Relaxed structures from a DFT study of Al on Si's site next to Pt on Si's site in Si (Fd-3m)

They can include metastable forms, forms that only their symmetry keeps from distorting, and reference structures, such as a clean host or a free molecule. Many lattices were held, and may come from another functional. Learned potentials proposed many of the starting structures, and made any amorphous part.

A supercell with the defect (1 Al, 1 Pt and 214 Si atoms, charge +1), relaxed in r2SCAN:
216
Lattice="16.3327 0 0 0 0 16.3327 0 -16.3327 0" pbc="T T T"
Si 0.674 -15.654 0.681
Si 11.562 -15.665 0.688
Si 6.104 -15.63 0.675
Si 3.394 -12.926 0.679
Si 8.846 -12.932 0.68
Si 14.289 -12.937 0.681
Si 0.685 -10.217 0.679
Si 6.125 -10.211 0.683
Si 11.574 -10.216 0.676
Si 3.4 -7.486 0.683
Si 8.874 -7.488 0.669
Si 14.313 -7.507 0.675
Si 0.678 -4.765 0.68
Si 11.595 -4.846 0.654
Si 6.123 -4.737 0.67
Si 3.395 -2.037 0.676
Si 8.765 -2.016 0.655
Si 14.279 -2.049 0.688
Si 4.753 -14.279 2.042
Si 10.209 -14.291 2.041
Si 15.652 -14.291 2.044
Si 2.044 -11.566 2.044
Si 7.486 -11.573 2.04
Si 12.931 -11.574 2.041
Si 10.209 -8.86 2.04
Si 15.665 -8.858 2.042
Si 4.762 -8.848 2.035
Si 2.038 -6.125 2.04
Si 7.478 -6.135 2.019
Si 12.962 -6.145 2.032
Si 4.751 -3.402 2.041
Si 15.652 -3.402 2.041
Si 2.037 -0.68 2.041
Si 7.466 -0.648 2.032
Al 10.192 -3.419 2.057
Si 12.924 -0.687 2.054
Si 3.401 -15.653 3.396
Si 14.292 -15.652 3.404
Si 8.847 -15.647 3.403
Si 0.681 -12.929 3.399
Si 6.122 -12.928 3.404
Si 11.569 -12.932 3.403
Si 3.405 -10.206 3.406
Si 8.846 -10.215 3.403
Si 14.291 -10.209 3.396
Si 0.683 -7.489 3.404
Si 6.127 -7.484 3.411
Si 11.581 -7.489 3.375
Si 3.396 -4.764 3.403
Si 14.296 -4.764 3.403
Si 0.678 -2.041 3.403
Si 6.122 -2.03 3.375
Pt 8.787 -4.821 3.462
Si 11.594 -2.016 3.484
Si 2.043 -14.29 4.769
Si 7.487 -14.287 4.762
Si 12.933 -14.289 4.764
Si 4.765 -11.567 4.764
Si 10.209 -11.573 4.763
Si 15.653 -11.568 4.769
Si 7.488 -8.853 4.761
Si 2.044 -8.846 4.764
Si 12.931 -8.849 4.774
Si 4.758 -6.122 4.761
Si 10.231 -6.135 4.772
Si 15.656 -6.123 4.762
Si 2.038 -3.402 4.764
Si 7.475 -3.377 4.774
Si 12.962 -3.393 4.784
Si 4.761 -0.679 4.774
Si 15.654 -0.677 4.764
Si 10.218 -0.648 4.784
Si 0.681 -15.651 6.126
Si 6.127 -15.649 6.122
Si 11.574 -15.63 6.146
Si 3.404 -12.928 6.125
Si 8.845 -12.928 6.128
Si 14.292 -12.93 6.126
Si 0.682 -10.207 6.125
Si 6.123 -10.208 6.127
Si 11.567 -10.211 6.124
Si 3.403 -7.488 6.126
Si 8.838 -7.484 6.122
Si 14.294 -7.484 6.122
Si 0.683 -4.765 6.128
Si 6.127 -4.772 6.123
Si 11.58 -4.737 6.126
Si 3.4 -2.044 6.125
Si 8.874 -2.03 6.127
Si 14.313 -2.037 6.146
Si 4.763 -14.289 7.487
Si 10.207 -14.279 7.496
Si 15.652 -14.291 7.489
Si 2.041 -11.569 7.487
Si 7.485 -11.567 7.485
Si 12.931 -11.57 7.489
Si 4.764 -8.847 7.485
Si 10.214 -8.848 7.487
Si 15.654 -8.848 7.486
Si 2.044 -6.125 7.485
Si 7.488 -6.122 7.491
Si 12.931 -6.135 7.487
Si 4.762 -3.396 7.487
Si 10.209 -3.402 7.498
Si 15.665 -3.403 7.496
Si 2.04 -0.679 7.489
Si 7.476 -0.679 7.488
Si 12.932 -0.679 7.489
Si 3.403 -15.651 8.846
Si 8.853 -15.653 8.848
Si 0.68 -12.93 8.848
Si 6.125 -12.928 8.846
Si 3.402 -10.208 8.847
Si 8.843 -10.206 8.845
Si 14.292 -10.208 8.846
Si 0.682 -7.486 8.846
Si 6.123 -7.488 8.846
Si 11.567 -7.486 8.849
Si 3.404 -4.767 8.845
Si 14.29 -4.757 8.848
Si 6.125 -2.044 8.849
Si 14.292 -15.652 8.852
Si 11.57 -12.926 8.855
Si 8.847 -4.764 8.853
Si 0.685 -2.04 8.855
Si 11.574 -2.037 8.854
Si 2.04 -14.292 10.209
Si 7.481 -14.29 10.207
Si 12.929 -14.293 10.213
Si 4.762 -11.569 10.208
Si 10.206 -11.566 10.205
Si 15.652 -11.571 10.209
Si 2.041 -8.848 10.208
Si 7.485 -8.846 10.205
Si 12.931 -8.85 10.209
Si 4.765 -6.125 10.205
Si 10.209 -6.125 10.212
Si 15.653 -6.13 10.206
Si 2.044 -3.405 10.205
Si 7.486 -3.402 10.212
Si 12.931 -3.403 10.212
Si 4.76 -0.679 10.209
Si 10.208 -0.68 10.212
Si 15.65 -0.682 10.213
Si 0.678 -15.652 11.571
Si 6.123 -15.651 11.568
Si 11.569 -15.654 11.575
Si 3.402 -12.93 11.569
Si 8.851 -12.929 11.568
Si 14.291 -12.933 11.571
Si 0.68 -10.209 11.569
Si 6.125 -10.207 11.567
Si 11.57 -10.217 11.564
Si 3.404 -7.486 11.567
Si 8.845 -7.489 11.567
Si 14.292 -7.487 11.568
Si 0.681 -4.76 11.568
Si 6.122 -4.765 11.567
Si 11.569 -4.765 11.571
Si 3.394 -2.04 11.565
Si 8.846 -2.041 11.571
Si 14.289 -2.042 11.575
Si 4.761 -14.291 12.93
Si 10.205 -14.291 12.93
Si 15.649 -14.294 12.933
Si 2.04 -11.571 12.93
Si 7.481 -11.568 12.929
Si 12.929 -11.574 12.932
Si 10.207 -8.858 12.917
Si 4.763 -8.848 12.928
Si 15.652 -8.85 12.93
Si 2.043 -6.13 12.929
Si 7.487 -6.123 12.926
Si 12.933 -6.125 12.928
Si 4.753 -3.403 12.917
Si 10.209 -3.402 12.93
Si 15.652 -3.405 12.93
Si 2.036 -0.682 12.932
Si 7.485 -0.677 12.928
Si 12.924 -0.686 12.939
Si 3.397 -15.652 14.29
Si 8.846 -15.652 14.29
Si 14.287 -15.656 14.295
Si 0.678 -12.933 14.291
Si 6.124 -12.929 14.29
Si 11.569 -12.937 14.293
Si 3.403 -10.208 14.29
Si 8.853 -10.209 14.292
Si 14.292 -10.213 14.29
Si 0.681 -7.487 14.29
Si 6.127 -7.484 14.287
Si 11.574 -7.507 14.269
Si 3.402 -4.757 14.292
Si 8.846 -4.764 14.286
Si 14.292 -4.765 14.29
Si 0.674 -2.042 14.293
Si 6.104 -2.037 14.269
Si 11.562 -2.049 14.303
Si 7.485 -14.289 15.649
Si 10.217 -6.145 15.62
Si 15.654 -6.125 15.649
Si 7.465 -3.393 15.62
Si 2.036 -14.293 15.653
Si 12.924 -14.3 15.658
Si 4.761 -11.57 15.651
Si 10.208 -11.574 15.651
Si 15.65 -11.574 15.653
Si 2.041 -8.85 15.651
Si 12.932 -8.85 15.65
Si 7.476 -8.849 15.651
Si 4.762 -6.135 15.651
Si 2.037 -3.403 15.651
Si 12.924 -3.416 15.658
Si 4.76 -0.679 15.65
Si 10.195 -0.687 15.658
Si 15.643 -0.686 15.658
